Relaxed point defects in CuAlO2 (P63/mmc)

Each is one defect in a periodic cell, named by the atoms that it adds and removes. Nearby atoms may have rearranged, and its site needn't be the most stable one. Unless it was free, the lattice is the bulk crystal's, which may come from another functional.

O in place of one Cu atom (Al24Cu23O49, charge -1), loosely relaxed in r2SCAN:
96
Lattice="8.5348 4.9276 0 0 9.8551 0 0 0 11.2951" pbc="T T T"
Al 4.258 2.466 0.001
Al 2.835 4.931 0
Al 5.68 4.93 0.002
Al 1.411 7.39 0.001
Al 4.254 7.392 0.001
Al 2.831 9.857 0.011
Al 5.677 9.858 0
Al 8.523 9.854 0.005
Al 7.099 12.317 0
O 7.104 4.106 0.949
O 5.682 6.574 0.94
O 8.505 6.573 0.907
O 7.099 9.031 0.943
O 2.832 1.648 0.959
O 1.413 4.105 0.955
O 4.258 4.109 0.952
O 2.834 6.57 0.951
O 1.406 9.034 0.955
O 4.256 9.035 0.953
O 5.679 11.499 0.951
O 8.523 11.497 0.952
O 8.428 6.584 2.433
Cu 2.826 1.646 2.831
Cu 1.403 4.082 2.827
Cu 4.268 4.11 2.823
Cu 7.135 4.155 2.822
Cu 2.842 6.562 2.821
Cu 5.787 6.566 2.817
Cu 4.27 9.03 2.823
Cu 7.145 8.976 2.819
Cu 1.405 9.054 2.828
Cu 5.692 11.505 2.822
Cu 8.53 11.496 2.823
O 1.422 4.109 4.691
O 4.268 4.105 4.689
O 7.113 4.108 4.689
O 0.003 6.571 4.689
O 2.848 6.569 4.686
O 5.696 6.565 4.689
O 1.431 9.035 4.693
O 4.272 9.033 4.688
O 7.121 9.036 4.689
O 2.85 11.493 4.694
O 5.693 11.498 4.686
O 0.002 1.642 4.788
Al 0.004 0.033 5.634
Al 1.397 2.447 5.633
Al 0.002 4.926 5.647
Al 2.841 4.923 5.639
Al 5.694 4.928 5.643
Al 1.427 7.398 5.64
Al 4.279 7.385 5.634
Al 7.144 7.375 5.634
Al 2.849 9.854 5.649
Al 5.702 9.851 5.635
Al 4.265 12.315 5.641
Al 7.115 12.327 5.637
O 0.004 3.321 6.643
O 2.842 3.281 6.603
O 4.263 5.744 6.605
O 7.085 5.729 6.641
O 1.426 5.758 6.608
O 0.004 8.219 6.601
O 2.858 8.205 6.608
O 5.7 8.209 6.599
O 1.458 10.658 6.646
O 4.281 10.671 6.609
O 7.115 10.686 6.606
O 5.686 13.135 6.606
Cu 0.001 3.305 8.484
Cu 2.84 3.285 8.458
Cu 5.681 3.282 8.464
Cu 4.257 5.748 8.462
Cu 7.091 5.734 8.48
Cu 1.419 5.753 8.465
Cu 2.843 8.211 8.467
Cu 5.679 8.217 8.451
Cu 1.434 10.669 8.49
Cu 4.265 10.676 8.467
Cu 7.106 10.682 8.463
Cu 8.531 13.139 8.455
O 1.401 0.828 10.348
O 2.84 3.289 10.324
O 5.679 3.286 10.328
O 1.411 5.747 10.329
O 4.255 5.75 10.325
O 7.107 5.75 10.331
O 2.83 8.216 10.331
O 5.667 8.221 10.314
O 8.526 8.206 10.337
O 4.252 10.679 10.332
O 7.101 10.677 10.327
O 8.524 13.132 10.32
Al 1.434 2.48 11.293
Al 7.073 7.407 11.272
Al 8.52 14.755 11.286

O in place of one Cu atom (Al24Cu23O49, charge -3), loosely relaxed in r2SCAN:
96
Lattice="8.5348 4.9276 0 0 9.8551 0 0 0 11.2951" pbc="T T T"
Al 2.831 4.925 0.002
Al 5.678 4.935 0.005
Al 4.254 7.392 0.003
Al 2.829 9.863 0.014
Al 5.682 9.865 0.003
Al 8.52 9.862 0.005
Al 7.105 12.333 0.003
Al 1.383 2.443 0.055
Al 8.533 4.975 0.06
O 8.465 6.615 0.814
O 4.261 4.117 0.942
O 2.835 6.562 0.936
O 1.426 8.974 0.891
O 4.26 9.038 0.943
O 2.893 11.523 0.895
O 5.688 11.51 0.937
O 8.521 11.498 0.939
O 1.409 4.119 0.952
O 7.097 4.112 0.953
O 5.659 6.577 0.955
O 7.091 9.056 0.955
O 1.184 0.931 2.821
Cu 1.438 4.047 2.823
Cu 4.22 4.021 2.825
Cu 5.616 6.569 2.823
Cu 0.055 6.65 2.824
Cu 2.762 6.65 2.824
Cu 1.438 8.957 2.825
Cu 4.187 9.079 2.824
Cu 7.072 9.1 2.824
Cu 2.889 11.517 2.826
Cu 5.574 11.524 2.824
Cu 7.192 14 2.824
O 1.411 4.118 4.694
O 4.261 4.116 4.709
O 7.099 4.112 4.696
O 2.837 6.562 4.712
O 5.66 6.577 4.691
O 4.262 9.037 4.704
O 7.093 9.056 4.693
O 5.691 11.509 4.71
O 8.522 11.498 4.709
O 8.467 6.613 4.834
O 1.429 8.972 4.757
O 2.895 11.522 4.755
Al 0.002 0.046 5.588
Al 1.384 2.443 5.593
Al 2.83 4.926 5.646
Al 5.679 4.935 5.643
Al 4.257 7.392 5.645
Al 2.832 9.861 5.636
Al 5.683 9.865 5.645
Al 8.524 9.862 5.643
Al 7.106 12.332 5.645
Al 4.259 2.468 5.667
Al 1.414 7.394 5.671
Al 7.111 7.391 5.659
O 2.825 3.304 6.623
O 5.674 3.287 6.617
O 4.252 5.749 6.618
O 7.05 5.728 6.642
O 1.413 5.761 6.62
O 2.864 8.204 6.633
O 5.687 8.215 6.611
O 8.521 8.278 6.641
O 1.441 10.665 6.63
O 4.281 10.665 6.632
O 7.103 10.689 6.617
O 8.507 13.149 6.623
Cu 2.808 3.308 8.471
Cu 5.678 3.292 8.472
Cu 4.253 5.749 8.472
Cu 7.046 5.713 8.47
Cu 1.41 5.754 8.472
Cu 2.872 8.208 8.472
Cu 5.686 8.215 8.471
Cu 8.532 8.29 8.471
Cu 1.434 10.666 8.472
Cu 4.282 10.657 8.473
Cu 7.102 10.69 8.472
Cu 8.495 13.161 8.471
O 2.822 3.305 10.318
O 5.672 3.287 10.326
O 7.047 5.729 10.298
O 1.412 5.761 10.326
O 4.25 5.75 10.325
O 2.861 8.205 10.311
O 5.685 8.215 10.331
O 8.52 8.28 10.3
O 1.438 10.666 10.313
O 4.28 10.668 10.314
O 7.1 10.691 10.325
O 8.506 13.149 10.319
Al 4.256 2.472 11.277
Al 1.412 7.396 11.272
Al 7.11 7.391 11.283

O in place of one Cu atom (Al24Cu23O49, charge -2, atomic moments summing to 0.9 μB), loosely relaxed in r2SCAN:
96
Lattice="8.5348 4.9276 0 0 9.8551 0 0 0 11.2951" pbc="T T T"
Al 1.388 2.454 0.002
Al 2.828 4.932 0.005
Al 5.676 4.931 0.004
Al 8.526 4.963 0.004
Al 4.26 7.392 0.004
Al 5.685 9.862 0.004
Al 8.524 9.866 0.004
Al 7.099 12.333 0.006
O 8.508 6.587 0.794
O 2.856 1.653 0.91
O 1.422 9.012 0.906
O 8.523 11.507 0.95
O 1.41 4.117 0.954
O 4.253 4.111 0.952
O 7.099 4.113 0.954
O 2.835 6.573 0.951
O 5.672 6.574 0.957
O 4.26 9.038 0.953
O 7.1 9.048 0.957
O 5.68 11.506 0.954
O 0.836 1.104 2.828
Cu 2.721 1.644 2.825
Cu 1.424 4.092 2.823
Cu 4.237 4.065 2.824
Cu 7.139 4.131 2.824
Cu 0.025 6.621 2.823
Cu 2.788 6.633 2.825
Cu 5.648 6.563 2.822
Cu 1.381 9.079 2.824
Cu 4.23 9.052 2.824
Cu 7.094 9.075 2.822
Cu 5.623 11.516 2.825
O 1.42 4.112 4.692
O 4.264 4.106 4.696
O 7.108 4.108 4.694
O 2.845 6.568 4.699
O 5.682 6.569 4.688
O 1.434 9.007 4.742
O 4.269 9.033 4.695
O 7.111 9.043 4.688
O 2.868 11.502 4.739
O 5.691 11.501 4.697
O 8.533 11.501 4.697
O 8.521 6.58 4.856
Al 0.004 0.027 5.645
Al 1.402 2.45 5.647
Al 0 4.933 5.643
Al 2.838 4.925 5.643
Al 5.686 4.926 5.643
Al 4.272 7.387 5.644
Al 5.697 9.854 5.643
Al 7.112 12.328 5.643
Al 4.259 2.459 5.652
Al 1.424 7.4 5.657
Al 7.132 7.381 5.65
Al 2.848 9.854 5.656
O 2.837 3.296 6.621
O 5.678 3.278 6.61
O 4.259 5.745 6.609
O 7.061 5.724 6.642
O 1.423 5.763 6.611
O 2.87 8.199 6.625
O 5.699 8.208 6.607
O 8.532 8.271 6.642
O 1.461 10.655 6.649
O 4.291 10.664 6.622
O 7.111 10.687 6.609
O 8.522 13.142 6.622
Cu 2.83 3.305 8.473
Cu 5.674 3.282 8.472
Cu 4.253 5.747 8.471
Cu 7.044 5.72 8.47
Cu 1.417 5.761 8.471
Cu 2.87 8.201 8.472
Cu 5.691 8.213 8.471
Cu 8.527 8.287 8.47
Cu 1.46 10.654 8.472
Cu 4.289 10.665 8.472
Cu 7.105 10.69 8.471
Cu 8.508 13.144 8.472
O 2.826 3.301 10.325
O 5.667 3.283 10.333
O 4.248 5.75 10.333
O 7.048 5.729 10.298
O 1.412 5.768 10.331
O 2.858 8.205 10.319
O 5.688 8.214 10.336
O 8.521 8.278 10.299
O 1.45 10.659 10.294
O 4.279 10.671 10.322
O 7.101 10.693 10.333
O 8.511 13.147 10.324
Al 4.249 2.464 11.292
Al 1.415 7.405 11.287
Al 7.122 7.385 11.29
Al 2.837 9.859 11.289

O in place of one Al atom (Al23Cu24O49, charge +1), loosely relaxed in r2SCAN:
96
Lattice="8.5348 4.9276 0 0 9.8551 0 0 0 11.2951" pbc="T T T"
Al 1.392 2.408 0.016
Al 4.258 2.458 0.004
Al 2.831 4.915 -0.001
Al 4.246 7.401 0.006
Al 7.119 7.367 0.009
Al 5.666 9.844 0.002
Al 8.533 9.83 0.001
Al 2.776 9.858 0.009
O 8.138 14.549 0.415
O 4.3 4.11 0.945
O 5.709 11.52 0.942
O 1.434 4.12 0.973
O 2.85 6.535 0.956
O 5.672 6.549 0.962
O 4.274 9.039 0.975
O 7.083 9.062 0.964
O 2.86 11.504 1.007
O 8.508 11.488 0.955
O 7.031 13.9 1.007
O 8.513 6.842 1.115
O 1.606 8.888 1.089
Cu 1.428 4.098 2.823
Cu 4.289 4.109 2.8
Cu 2.841 6.557 2.806
Cu 5.666 6.571 2.811
Cu 4.267 9.041 2.827
Cu 7.104 9.047 2.812
Cu 2.864 11.507 2.849
Cu 5.705 11.521 2.797
Cu 8.525 11.481 2.802
Cu 0.006 1.829 2.885
Cu 1.571 8.951 2.866
Cu 7.141 13.962 2.851
O 2.844 1.645 4.708
O 0.012 1.653 4.72
O 1.426 4.103 4.691
O 4.268 4.108 4.668
O 7.125 4.119 4.694
O 0.006 6.571 4.666
O 2.848 6.576 4.676
O 5.697 6.58 4.674
O 1.436 9.045 4.708
O 4.269 9.043 4.694
O 7.116 9.035 4.68
O 5.69 11.502 4.666
Al 4.271 2.469 5.647
Al 0.005 4.934 5.643
Al 2.849 4.932 5.642
Al 5.69 4.935 5.634
Al 1.43 7.39 5.645
Al 4.273 7.396 5.643
Al 5.694 9.86 5.645
Al 7.118 12.319 5.629
Al 0.011 0.008 5.667
Al 1.433 2.469 5.683
Al 7.113 7.401 5.656
Al 2.853 9.863 5.679
O 0.003 3.299 6.626
O 2.86 3.297 6.627
O 1.427 5.752 6.613
O 4.272 5.753 6.596
O 7.111 5.755 6.604
O 0.004 8.212 6.592
O 2.854 8.21 6.621
O 5.693 8.218 6.622
O 1.426 10.677 6.648
O 4.285 10.685 6.627
O 7.116 10.682 6.598
O 5.7 13.144 6.594
Cu 6.996 5.847 8.447
Cu 0.018 8.072 8.43
Cu 5.688 13.136 8.45
Cu 1.45 0.842 8.518
Cu 0.01 3.286 8.487
Cu 2.857 3.281 8.496
Cu 1.422 5.733 8.485
Cu 4.243 5.764 8.452
Cu 2.856 8.208 8.484
Cu 5.667 8.208 8.492
Cu 7.106 10.647 8.453
Cu 4.265 10.693 8.495
O 6.905 5.875 10.216
O 0.001 7.929 10.192
O 1.543 0.894 10.313
O 2.858 3.292 10.348
O 5.705 3.294 10.302
O 1.422 5.704 10.335
O 4.207 5.759 10.304
O 2.839 8.21 10.326
O 5.66 8.224 10.342
O 8.528 8.206 10.328
O 7.084 10.606 10.302
O 4.278 10.681 10.345
Al 5.647 4.97 11.191
Al 7.128 12.253 11.18
Al 1.397 7.403 11.281

O in place of one Al atom (Al23Cu24O49, charge -1, atomic moments summing to 2.1 μB), loosely relaxed in r2SCAN:
96
Lattice="8.5348 4.9276 0 0 9.8551 0 0 0 11.2951" pbc="T T T"
O 1.439 4.14 0.941
O 4.229 4.105 0.942
O 2.862 6.551 0.941
O 4.301 9.033 0.939
O 7.102 9.064 0.94
O 5.67 11.466 0.945
O 2.856 1.651 0.954
O 0.012 1.905 0.993
O 0.001 6.565 0.956
O 5.683 6.576 0.958
O 1.647 8.921 0.989
O 6.869 13.819 1.004
Cu 2.877 1.663 2.795
Cu 0.025 1.811 2.78
Cu 1.428 4.102 2.786
Cu 4.242 4.092 2.787
O 8.454 4.902 2.835
Cu 2.849 6.575 2.786
Cu 5.649 6.591 2.796
Cu 1.563 8.982 2.776
Cu 4.257 9.035 2.785
Cu 7.114 9.047 2.786
Cu 5.682 11.478 2.789
Cu 8.534 11.453 2.795
Cu 6.905 13.827 2.792
O 0.002 1.709 4.68
O 1.421 4.108 4.661
O 4.251 4.098 4.663
O 2.844 6.561 4.662
O 5.684 6.565 4.663
O 1.478 9.002 4.677
O 4.269 9.03 4.661
O 7.106 9.037 4.661
O 2.841 11.494 4.666
O 5.678 11.483 4.663
O 8.529 11.492 4.665
O 7.029 13.909 4.683
Al 8.528 14.777 5.523
Al 1.417 2.465 5.64
Al 2.838 4.923 5.626
Al 5.676 4.917 5.64
Al 1.424 7.388 5.634
Al 4.267 7.385 5.624
Al 7.11 7.392 5.635
Al 2.843 9.845 5.638
Al 5.684 9.846 5.627
Al 8.531 9.854 5.624
Al 4.256 12.31 5.625
Al 7.1 12.309 5.642
O 2.836 3.28 6.594
O 1.419 5.747 6.588
O 4.264 5.74 6.589
O 7.119 5.734 6.567
O 2.86 8.196 6.596
O 5.69 8.206 6.588
O 8.531 8.229 6.599
O 1.408 10.666 6.573
O 4.261 10.668 6.59
O 7.106 10.674 6.59
O 5.662 13.12 6.604
O 8.53 13.149 6.568
Cu 7.088 5.752 8.446
Cu 2.87 8.194 8.45
Cu 1.447 10.689 8.443
Cu 8.532 13.123 8.444
Cu 2.837 3.279 8.464
Cu 5.659 3.269 8.455
Cu 4.265 5.746 8.462
Cu 1.415 5.75 8.461
Cu 5.69 8.204 8.462
Cu 8.528 8.239 8.452
Cu 4.264 10.676 8.462
Cu 7.114 10.681 8.463
O 1.592 0.924 10.218
O 6.949 5.841 10.228
O 8.532 12.955 10.225
O 0.002 3.318 10.28
O 2.854 3.309 10.308
O 5.663 3.271 10.284
O 1.433 5.737 10.308
O 4.248 5.746 10.31
O 2.874 8.201 10.279
O 5.685 8.231 10.31
O 4.291 10.677 10.307
O 7.1 10.663 10.31
Al 2.786 9.862 11.25
Al 1.397 2.414 11.252
Al 4.265 2.463 11.281
Al 0.002 4.934 11.279
Al 2.843 4.935 11.274
Al 5.749 4.933 11.258
Al 7.146 7.335 11.257
Al 4.271 7.392 11.276
Al 1.39 7.454 11.256
Al 5.692 9.854 11.273
Al 7.147 12.369 11.255

O in place of one Al atom (Al23Cu24O49, charge -3), loosely relaxed in r2SCAN:
96
Lattice="8.5348 4.9276 0 0 9.8551 0 0 0 11.2951" pbc="T T T"
Al 7.16 7.296 0.014
Al 1.378 7.453 0.003
O 4.206 4.086 0.922
O 1.44 4.154 0.934
O 2.859 6.526 0.934
O 4.31 9.009 0.936
O 7.086 9.054 0.938
O 5.653 11.438 0.92
O 5.66 6.542 0.96
O 2.862 11.496 0.957
O 8.506 11.472 0.958
O 6.688 13.685 0.986
O 0.048 1.991 1.068
O 1.71 8.882 1.055
O 7.842 4.687 1.348
Cu 2.845 1.645 2.801
Cu 1.426 4.109 2.786
Cu 4.234 4.118 2.78
Cu 2.847 6.574 2.786
Cu 5.705 6.55 2.807
Cu 1.51 9.015 2.838
Cu 4.262 9.023 2.786
Cu 7.116 9.037 2.79
Cu 5.678 11.455 2.777
Cu 8.527 11.51 2.803
Cu 0.045 1.77 2.851
Cu 7.475 4.388 3.049
O 0.018 1.656 4.731
O 2.852 1.653 4.679
O 1.433 4.121 4.671
O 4.284 4.123 4.664
O 0.009 6.593 4.683
O 2.854 6.585 4.671
O 5.708 6.578 4.688
O 4.279 9.044 4.669
O 7.124 9.044 4.674
O 1.432 9.055 4.721
O 5.705 11.512 4.66
O 7.121 4.117 4.798
Al 1.436 2.48 5.647
Al 4.277 2.474 5.614
Al 0.014 4.943 5.625
Al 2.854 4.94 5.619
Al 1.436 7.408 5.645
Al 4.281 7.405 5.624
Al 2.858 9.867 5.641
Al 5.7 9.867 5.618
Al 0.021 0.018 5.714
Al 5.698 4.944 5.665
Al 7.126 7.404 5.652
Al 7.125 12.326 5.66
O 1.449 0.841 6.622
O 0.014 3.316 6.595
O 2.859 3.302 6.582
O 5.677 3.282 6.593
O 1.436 5.761 6.587
O 4.271 5.76 6.585
O 7.121 5.779 6.639
O 0.026 8.213 6.634
O 2.872 8.219 6.592
O 5.7 8.229 6.59
O 4.283 10.686 6.581
O 7.12 10.684 6.583
Cu 5.647 13.108 8.441
Cu 0.003 3.303 8.457
Cu 2.835 3.284 8.457
Cu 1.416 5.759 8.464
Cu 4.251 5.757 8.453
Cu 7.102 5.764 8.505
Cu 0.012 8.195 8.499
Cu 2.861 8.205 8.455
Cu 5.696 8.2 8.469
Cu 1.454 10.692 8.493
Cu 4.26 10.661 8.457
Cu 7.113 10.651 8.45
O 2.832 3.29 10.307
O 1.412 5.732 10.313
O 4.223 5.737 10.299
O 6.947 5.799 10.289
O 2.855 8.185 10.289
O 5.678 8.193 10.317
O 8.528 8.218 10.29
O 4.271 10.642 10.308
O 7.09 10.62 10.297
O 1.565 10.752 10.277
O 8.511 12.954 10.282
O 5.622 13.084 10.262
Al 5.671 4.92 11.211
Al 7.117 12.28 11.199
Al 1.395 2.408 11.273
Al 2.82 4.922 11.268
Al 4.256 7.381 11.284
Al 2.776 9.837 11.279
Al 5.677 9.816 11.269
Al 8.53 9.83 11.286
Al 4.241 12.29 11.271

O in place of one Al atom (Al23Cu24O49, charge -5), loosely relaxed in r2SCAN:
96
Lattice="8.5348 4.9276 0 0 9.8551 0 0 0 11.2951" pbc="T T T"
O 2.838 1.641 0.937
O 1.423 4.138 0.924
O 4.219 4.095 0.926
O 2.855 6.536 0.923
O 5.669 6.57 0.944
O 4.293 9.025 0.923
O 7.089 9.064 0.925
O 5.654 11.463 0.924
O 8.521 11.486 0.942
O 6.894 3.982 0.957
O 8.525 6.806 0.952
O 1.62 8.91 0.953
Cu 2.824 1.64 2.791
Cu 1.399 4.09 2.793
Cu 4.291 4.09 2.794
Cu 2.836 6.588 2.794
Cu 5.683 6.565 2.796
Cu 8.527 6.84 2.773
Cu 1.659 8.885 2.775
Cu 4.243 9.025 2.793
Cu 7.131 9.019 2.795
Cu 5.69 11.523 2.793
Cu 8.521 11.506 2.795
Cu 6.889 13.828 2.774
O 0.014 9.857 3.169
O 2.855 1.649 4.668
O 6.954 4.014 4.707
O 1.436 4.132 4.693
O 4.249 4.104 4.696
O 2.865 6.545 4.694
O 0.001 6.559 4.674
O 5.681 6.577 4.673
O 8.529 6.777 4.701
O 1.604 8.922 4.704
O 4.299 9.032 4.693
O 7.103 9.059 4.696
O 5.677 11.481 4.694
Al 0.019 9.862 4.986
Al 0.002 4.937 5.624
Al 2.849 4.927 5.632
Al 4.277 7.386 5.625
Al 5.693 9.858 5.631
Al 4.263 12.315 5.623
Al 1.42 2.474 5.662
Al 5.693 4.925 5.673
Al 1.436 7.384 5.672
Al 7.114 7.4 5.673
Al 2.856 9.846 5.663
Al 7.109 12.32 5.672
O 0.008 8.177 6.548
O 1.435 10.681 6.523
O 0.004 3.34 6.624
O 2.844 3.285 6.601
O 1.431 5.744 6.605
O 4.267 5.742 6.607
O 7.084 5.772 6.557
O 2.897 8.185 6.626
O 5.693 8.222 6.604
O 4.268 10.674 6.602
O 7.109 10.677 6.606
O 5.647 13.114 6.626
Cu 1.405 0.811 8.392
Cu 7.109 5.747 8.415
Cu 8.531 13.14 8.41
Cu -0.001 3.337 8.457
Cu 2.833 3.275 8.468
Cu 4.274 5.744 8.474
Cu 1.414 5.754 8.471
Cu 2.889 8.184 8.457
Cu 5.691 8.205 8.471
Cu 4.25 10.673 8.468
Cu 7.11 10.683 8.473
Cu 5.642 13.11 8.46
O 1.592 0.922 10.186
O 6.924 5.845 10.205
O 8.522 12.932 10.2
O 2.838 3.302 10.312
O 5.637 3.257 10.277
O 1.426 5.734 10.315
O 4.237 5.737 10.318
O 2.878 8.183 10.272
O 5.677 8.226 10.315
O 8.524 8.257 10.274
O 4.275 10.665 10.313
O 7.085 10.658 10.316
Al 1.372 2.396 11.246
Al 2.758 9.848 11.246
Al 4.251 2.457 11.283
Al 2.832 4.922 11.283
Al 5.752 4.92 11.255
Al 7.139 7.325 11.253
Al 4.26 7.385 11.285
Al 1.376 7.453 11.251
Al 5.679 9.85 11.283
Al 8.523 9.856 11.284
Al 7.135 12.381 11.252

O in place of one Al atom (Al23Cu24O49, charge -2, atomic moments summing to 1 μB), loosely relaxed in r2SCAN:
96
Lattice="8.5348 4.9276 0 0 9.8551 0 0 0 11.2951" pbc="T T T"
O 1.441 4.142 0.947
O 4.232 4.103 0.948
O 2.865 6.549 0.944
O 4.301 9.028 0.944
O 7.102 9.063 0.946
O 5.669 11.461 0.949
O 0.018 1.91 0.996
O 0.001 6.56 0.96
O 5.686 6.573 0.961
O 1.649 8.915 0.989
O 2.86 11.505 0.958
O 6.873 13.811 1.005
Cu 2.879 1.662 2.793
Cu 0.033 1.832 2.783
Cu 1.429 4.102 2.788
Cu 4.243 4.094 2.789
O 8.445 4.925 2.848
Cu 2.846 6.577 2.787
Cu 5.648 6.59 2.795
Cu 1.553 8.986 2.773
Cu 4.253 9.033 2.787
Cu 7.112 9.046 2.788
Cu 5.684 11.479 2.789
Cu 8.532 11.45 2.795
Cu 6.909 13.816 2.791
O 2.841 1.642 4.659
O 0.003 1.722 4.677
O 1.419 4.111 4.661
O 4.249 4.101 4.662
O 2.841 6.564 4.661
O 5.682 6.567 4.66
O 1.477 9.002 4.672
O 4.266 9.03 4.661
O 7.103 9.038 4.661
O 5.676 11.484 4.66
O 8.527 11.492 4.66
O 7.025 13.905 4.678
Al 8.525 4.925 5.521
Al 1.416 2.465 5.649
Al 4.253 2.456 5.63
Al 2.836 4.926 5.631
Al 5.676 4.919 5.646
Al 1.419 7.39 5.64
Al 4.266 7.385 5.627
Al 7.109 7.392 5.642
Al 2.839 9.849 5.644
Al 5.682 9.849 5.631
Al 8.529 9.859 5.629
Al 7.099 12.31 5.649
O 1.405 0.811 6.56
O 2.835 3.284 6.584
O 5.658 3.266 6.593
O 1.418 5.75 6.582
O 4.261 5.742 6.582
O 7.118 5.736 6.556
O 2.858 8.198 6.587
O 5.688 8.208 6.582
O 8.529 8.236 6.59
O 4.261 10.668 6.583
O 7.103 10.674 6.584
O 8.528 13.151 6.556
Cu 1.425 0.825 8.44
Cu 7.109 5.742 8.445
Cu 2.867 8.195 8.449
Cu 8.524 13.134 8.442
Cu 2.84 3.28 8.464
Cu 4.271 5.746 8.464
Cu 1.416 5.756 8.462
Cu 5.694 8.201 8.463
Cu 8.531 8.242 8.45
Cu 4.258 10.673 8.462
Cu 7.111 10.678 8.464
Cu 5.658 13.121 8.452
O 1.597 0.923 10.225
O 6.952 5.839 10.238
O 8.533 12.948 10.231
O 0.004 3.318 10.287
O 2.858 3.309 10.318
O 1.437 5.733 10.316
O 4.25 5.745 10.319
O 2.876 8.197 10.286
O 5.687 8.228 10.317
O 4.294 10.674 10.316
O 7.1 10.657 10.319
O 5.665 13.122 10.289
Al 1.401 2.411 11.242
Al 1.389 7.45 11.248
Al 2.785 9.86 11.242
Al 7.148 12.365 11.245
Al 0.004 4.931 11.275
Al 2.846 4.932 11.271
Al 5.755 4.928 11.251
Al 7.151 7.332 11.252
Al 4.274 7.389 11.274
Al 5.692 9.85 11.271
Al 4.267 12.318 11.275

O in place of one Al atom (Al23Cu24O49, charge -4, atomic moments summing to 1 μB), loosely relaxed in r2SCAN:
96
Lattice="8.5348 4.9276 0 0 9.8551 0 0 0 11.2951" pbc="T T T"
O 1.427 4.126 0.942
O 4.23 4.09 0.935
O 2.857 6.531 0.935
O 5.676 6.563 0.946
O 4.286 9.019 0.937
O 7.09 9.057 0.94
O 2.837 11.489 0.945
O 5.657 11.462 0.932
O 8.525 11.478 0.946
O 8.522 6.797 0.972
O 1.605 8.901 0.964
O 6.915 13.837 0.96
Cu 2.863 1.654 2.792
Cu 1.435 4.121 2.796
Cu 4.297 4.093 2.793
Cu 2.831 6.571 2.795
Cu 5.665 6.571 2.793
Cu 8.513 6.849 2.783
Cu 1.593 8.874 2.776
Cu 4.26 9.028 2.794
Cu 7.104 9.06 2.797
Cu 5.696 11.53 2.793
Cu 8.516 11.487 2.795
Cu 6.952 13.837 2.773
O 0.066 0.097 3.185
O 2.849 1.65 4.663
O 1.433 4.137 4.681
O 4.247 4.103 4.684
O 2.861 6.546 4.686
O 5.68 6.58 4.666
O 8.521 6.802 4.687
O 1.581 8.917 4.686
O 4.288 9.031 4.681
O 7.096 9.068 4.686
O 5.672 11.481 4.685
O 8.533 11.484 4.669
O 6.974 13.872 4.685
Al 0.012 0.025 5.146
Al 4.259 2.459 5.624
Al 2.849 4.929 5.635
Al 5.692 4.919 5.649
Al 4.273 7.385 5.626
Al 2.847 9.843 5.647
Al 5.685 9.863 5.635
Al 8.532 9.869 5.63
Al 1.418 2.484 5.655
Al 1.431 7.383 5.665
Al 7.108 7.414 5.664
Al 7.104 12.321 5.657
O 1.403 0.815 6.501
O 7.124 5.751 6.516
O 0.002 8.214 6.529
O 0 3.342 6.623
O 2.839 3.285 6.597
O 5.65 3.264 6.613
O 4.275 5.742 6.599
O 1.428 5.75 6.603
O 2.887 8.189 6.618
O 5.69 8.218 6.601
O 4.256 10.671 6.597
O 7.105 10.684 6.603
Cu 1.394 0.805 8.39
Cu 7.126 5.738 8.396
Cu 8.531 13.144 8.401
Cu 2.833 3.272 8.471
Cu 4.278 5.74 8.471
Cu 1.416 5.751 8.476
Cu 2.88 8.186 8.457
Cu 5.688 8.203 8.475
Cu 8.532 8.258 8.462
Cu 4.246 10.668 8.47
Cu 7.107 10.683 8.475
Cu 5.648 13.113 8.453
O 6.926 5.844 10.191
O 1.588 10.769 10.189
O 8.526 12.917 10.192
O 2.839 3.294 10.321
O 1.43 5.72 10.324
O 4.24 5.733 10.319
O 2.872 8.179 10.281
O 5.676 8.224 10.323
O 8.526 8.245 10.286
O 7.087 10.649 10.322
O 4.274 10.659 10.319
O 5.643 13.107 10.277
Al 1.374 2.386 11.247
Al 5.762 4.913 11.249
Al 7.139 7.317 11.247
Al 1.375 7.442 11.245
Al 2.754 9.842 11.248
Al 7.139 12.375 11.248
Al 2.84 4.915 11.285
Al 4.262 7.378 11.285
Al 5.677 9.847 11.285
Al 8.525 9.849 11.286
Al 4.254 12.306 11.282
